Relaxed structures from a DFT study of Hf on In's site next to Zn on Ga's site in InGaZnO4 (P2/m)

They can include metastable forms and reference structures, such as a clean host or a free molecule. Learned potentials proposed many of the starting structures, and made any amorphous part.

A periodic cell (Ga23HfIn23O96Zn25, charge +1, net moment 1 μB), relaxed in HSEsol:
168
Lattice="-9.4319 3.2695 -8.5301 -1.9852 -9.8084 8.5301 -7.6937 6.5389 8.5301" pbc="T T T"
O -11.372 4.924 -5.387
O -8.527 3.281 -5.284
In -10.431 -0.014 -4.354
In -7.549 1.633 -4.334
In -10.431 3.288 -4.34
O -9.485 1.632 -3.251
O -12.28 3.266 -3.262
O -6.616 0.03 -3.24
O -9.506 -1.595 -3.134
Ga -9.506 1.632 -1.425
Zn -12.362 0.003 -1.308
Zn -6.653 0.011 -1.268
Zn -12.358 3.268 -1.303
Zn -6.655 3.253 -1.281
Zn -12.345 6.541 -1.287
Ga -9.483 -1.63 -1.207
Ga -3.781 1.64 -1.224
Ga -9.475 4.896 -1.205
Ga -15.202 8.173 -1.203
O -10.394 -3.258 -1.042
O -4.689 0.013 -1.036
O -7.652 -1.629 -0.914
O -10.368 0.063 -0.939
O -13.367 1.637 -0.918
O -10.364 3.203 -0.938
O -13.356 4.901 -0.905
O -7.774 1.635 -0.808
O -9.485 -4.887 0.915
O -9.478 -1.648 0.908
O -3.752 -1.59 0.923
O -3.773 1.648 0.921
O -15.192 4.887 0.891
O -9.461 4.905 0.906
O -15.184 8.167 0.918
O -12.44 -3.263 1.021
O -12.459 -0.001 1.021
O -6.729 0 1.025
O -1.03 0.009 1.024
O -12.456 3.268 1.032
O -6.728 3.267 1.027
O -12.438 6.534 1.027
O -6.765 -3.257 1.074
Ga -7.655 -4.901 1.231
Ga -13.356 -1.639 1.224
Ga -1.922 -1.629 1.204
Zn -10.507 -0.028 1.235
Ga -13.363 1.634 1.213
Ga -7.616 1.635 1.236
Zn -10.5 3.292 1.234
Ga -13.354 4.907 1.223
Zn -10.483 -6.53 1.276
Zn -10.493 -3.27 1.335
Zn -4.81 -3.191 1.253
Ga -7.653 -1.624 1.252
Zn -4.771 0.023 1.332
Zn -16.177 6.535 1.288
O -9.457 1.63 1.549
O -1.944 -1.626 3.137
O -13.374 1.635 3.138
O -13.337 8.165 3.147
O -7.657 -4.912 3.167
O -4.801 -3.275 3.242
O -13.355 -1.641 3.154
O -7.655 -1.606 3.185
O -10.537 -0.079 3.239
O -7.534 1.632 3.2
O -10.536 3.344 3.238
O -13.37 4.919 3.156
O -7.648 4.884 3.181
O -10.527 -3.281 3.302
O -4.812 -0.001 3.297
O -16.227 3.283 3.308
O -4.813 3.278 3.291
O -16.209 6.517 3.257
O -10.528 6.534 3.287
Hf -9.544 1.631 3.855
In -6.699 -3.276 4.243
In -12.426 -0.012 4.244
In -12.428 3.282 4.236
In -6.7 -6.54 4.263
In -9.556 -4.916 4.298
In -3.851 -4.907 4.275
In -12.41 -3.27 4.292
In -9.561 -1.653 4.318
In -15.259 -1.63 4.279
In -3.837 -1.638 4.266
In -6.679 -0.01 4.348
In -15.266 1.636 4.288
In -3.839 1.638 4.278
In -6.679 3.279 4.332
In -15.264 4.911 4.315
In -9.56 4.918 4.312
In -12.413 6.54 4.292
O -11.331 1.635 5.135
O -8.672 0.135 5.18
O -8.668 3.135 5.177
O -8.6 -6.572 5.278
O -2.887 -6.539 5.261
O -14.292 -3.267 5.275
O -8.575 -3.272 5.278
O -2.852 -3.272 5.257
O -14.283 0.007 5.277
O -14.278 3.266 5.281
O -5.751 -8.163 5.372
O -11.483 -4.943 5.399
O -5.759 -4.905 5.37
O -5.751 -1.663 5.382
O -11.476 -1.622 5.393
O -17.173 1.633 5.395
O -5.734 1.639 5.405
O -11.481 4.888 5.392
Zn -11.468 1.631 7.079
Zn -2.92 -6.539 7.233
Zn -14.322 0.004 7.248
Zn -8.665 0.033 7.172
Zn -8.666 3.224 7.16
Zn -8.631 6.535 7.248
Ga -5.769 -4.909 7.306
Zn -8.627 -3.27 7.253
Ga -11.473 -1.632 7.329
Ga -5.777 -1.64 7.32
Ga -17.176 1.644 7.325
Ga -5.769 1.628 7.33
Zn -14.32 3.271 7.251
Ga -11.485 4.899 7.327
O -6.698 -0.007 7.437
O -6.679 -6.541 7.496
O -12.369 -3.282 7.504
O -6.669 -3.278 7.512
O -18.085 0.005 7.523
O -6.7 3.268 7.475
O -3.934 -8.172 7.621
O -9.629 -4.914 7.612
O -3.932 -4.901 7.606
O -15.35 -1.636 7.624
O -9.627 -1.617 7.597
O -12.388 -0.027 7.601
O -15.341 1.641 7.634
O -12.39 3.287 7.605
O -9.632 4.875 7.599
O -9.636 1.632 7.76
O -5.752 -4.909 9.446
O -5.763 -1.631 9.431
O -11.431 -1.676 9.471
O -8.717 -3.284 9.564
O -14.455 0.001 9.578
O -8.675 -0.041 9.596
O -8.689 3.294 9.618
Ga -3.923 -8.162 9.739
Ga -15.334 -1.642 9.742
O -11.426 1.635 9.675
Ga -9.503 1.622 9.728
Ga -9.62 -4.911 9.779
Zn -6.757 -3.276 9.839
Ga -9.605 -1.647 9.772
Zn -12.504 -0.078 9.781
Zn -6.757 -6.532 9.857
Zn -12.468 -3.287 9.852
Zn -6.744 -0.012 9.875
O -9.619 -1.643 11.703
O -9.63 1.611 11.662
O -6.797 -3.267 11.809
O -12.504 0.009 11.766
In -8.684 -3.268 12.806
In -11.539 -1.632 12.784
In -8.685 -0.004 12.825
O -10.57 -3.272 13.81
O -7.747 -4.893 13.929

A periodic cell (Ga23HfIn23O96Zn25), relaxed in HSEsol:
168
Lattice="-9.4319 3.2695 -8.5301 -1.9852 -9.8084 8.5301 -7.6937 6.5389 8.5301" pbc="T T T"
O -11.376 4.917 -5.397
O -8.523 3.275 -5.282
In -10.441 -0.017 -4.366
In -10.437 3.28 -4.355
In -7.551 1.632 -4.299
O -9.515 1.629 -3.271
O -12.276 3.266 -3.258
O -6.613 0.018 -3.241
O -9.518 -1.599 -3.148
Ga -9.494 1.631 -1.437
Zn -12.348 0.007 -1.295
Zn -12.346 3.264 -1.292
Zn -12.348 6.534 -1.295
Ga -9.484 -1.629 -1.215
Zn -6.657 0.006 -1.23
Ga -3.778 1.634 -1.222
Zn -6.658 3.263 -1.227
Ga -9.486 4.893 -1.213
Ga -15.195 8.175 -1.208
O -4.67 0.004 -1.06
O -10.394 -3.262 -1.034
O -7.663 -1.664 -0.963
O -10.361 0.061 -0.943
O -13.362 1.637 -0.914
O -7.758 1.633 -0.923
O -10.36 3.201 -0.941
O -13.345 4.898 -0.899
O -9.471 -4.898 0.912
O -3.766 -1.65 0.872
O -9.46 -1.648 0.912
O -3.775 1.631 0.915
O -15.187 4.897 0.893
O -9.462 4.91 0.912
O -15.18 8.164 0.91
O -12.436 -3.266 1.03
O -6.727 -3.286 1.029
O -6.674 -0.093 0.957
O -12.451 0 1.023
O -1.033 -0.004 1.024
O -12.453 3.27 1.036
O -6.677 3.361 0.956
O -12.442 6.535 1.038
Ga -7.64 -4.913 1.23
Ga -13.345 -1.636 1.236
Ga -7.621 -1.643 1.237
Ga -1.933 -1.648 1.185
Ga -13.349 1.635 1.241
Zn -7.593 1.633 1.21
Ga -13.352 4.904 1.24
Zn -10.48 -6.536 1.28
Zn -10.478 -3.272 1.322
Zn -4.768 -3.279 1.303
Zn -10.489 -0.02 1.258
Zn -4.774 -0.013 1.318
Zn -10.489 3.282 1.257
Zn -16.201 6.531 1.282
O -9.529 1.63 1.625
O -1.962 -1.633 3.116
O -13.343 8.18 3.15
O -7.647 -4.916 3.162
O -13.349 -1.636 3.164
O -7.645 -1.632 3.173
O -13.346 1.629 3.168
O -13.369 4.91 3.167
O -7.645 4.901 3.173
O -10.52 -3.296 3.29
O -4.806 -3.263 3.273
O -10.566 -0.081 3.287
O -4.797 -0.009 3.291
O -7.535 1.632 3.267
O -16.236 3.285 3.285
O -10.566 3.339 3.284
O -4.806 3.272 3.29
O -16.214 6.526 3.25
O -10.525 6.549 3.268
Hf -9.518 1.631 3.83
In -6.705 -6.537 4.299
In -9.556 -4.921 4.307
In -3.85 -4.902 4.276
In -12.411 -3.279 4.272
In -6.698 -3.275 4.255
In -9.556 -1.663 4.3
In -15.261 -1.634 4.266
In -3.839 -1.637 4.287
In -12.42 -0.013 4.312
In -6.675 -0.01 4.322
In -15.271 1.636 4.261
In -3.84 1.633 4.279
In -12.423 3.279 4.3
In -6.677 3.276 4.321
In -15.271 4.914 4.311
In -9.558 4.928 4.29
In -12.416 6.544 4.282
O -8.662 0.1 5.165
O -8.663 3.167 5.161
O -8.599 -6.56 5.291
O -2.883 -6.539 5.265
O -14.29 -3.27 5.27
O -8.572 -3.274 5.275
O -2.851 -3.268 5.267
O -14.309 0.002 5.272
O -11.341 1.631 5.28
O -14.303 3.257 5.27
O -5.748 -8.172 5.373
O -11.501 -4.946 5.386
O -5.755 -4.891 5.383
O -11.471 -1.664 5.391
O -5.759 -1.648 5.396
O -17.182 1.637 5.379
O -5.718 1.632 5.418
O -11.467 4.917 5.381
Zn -8.641 0.024 7.14
Zn -8.64 3.243 7.13
Zn -2.918 -6.536 7.233
Zn -8.624 -3.262 7.248
Zn -14.332 -0.002 7.245
Ga -11.437 1.633 7.221
Zn -14.33 3.255 7.245
Zn -8.624 6.539 7.238
Ga -5.758 -4.908 7.318
Ga -11.467 -1.638 7.317
Ga -5.767 -1.635 7.33
Ga -17.178 1.643 7.311
Ga -5.756 1.629 7.334
Ga -11.471 4.904 7.31
O -12.358 0.017 7.437
O -12.358 3.246 7.436
O -6.654 -6.541 7.469
O -12.377 -3.279 7.514
O -6.664 -3.272 7.528
O -18.082 0.005 7.517
O -6.691 -0.004 7.472
O -6.689 3.27 7.476
O -3.925 -8.173 7.623
O -9.651 -4.879 7.567
O -3.919 -4.899 7.609
O -15.343 -1.642 7.619
O -9.625 -1.607 7.587
O -15.347 1.627 7.616
O -9.627 1.637 7.629
O -9.618 4.88 7.586
O -5.739 -4.907 9.449
O -11.461 -1.619 9.423
O -11.469 1.634 9.434
O -5.752 -1.621 9.453
O -14.421 -0.005 9.543
O -8.73 -3.25 9.553
O -8.719 0.003 9.568
O -8.722 3.261 9.585
Ga -3.925 -8.169 9.73
Ga -9.624 -1.617 9.748
Ga -9.637 1.629 9.722
Ga -9.61 -4.898 9.768
Zn -12.463 -3.266 9.832
Zn -6.762 -3.274 9.821
Ga -15.327 -1.639 9.751
Zn -12.466 0.016 9.842
Zn -6.775 0.005 9.846
Zn -6.764 -6.537 9.85
O -9.637 -1.631 11.681
O -9.65 1.616 11.667
O -6.801 -3.269 11.794
O -12.519 0.009 11.805
In -8.688 -3.263 12.788
In -11.544 -1.627 12.792
In -8.693 0.004 12.803
O -10.567 -3.262 13.802
O -7.747 -4.891 13.923
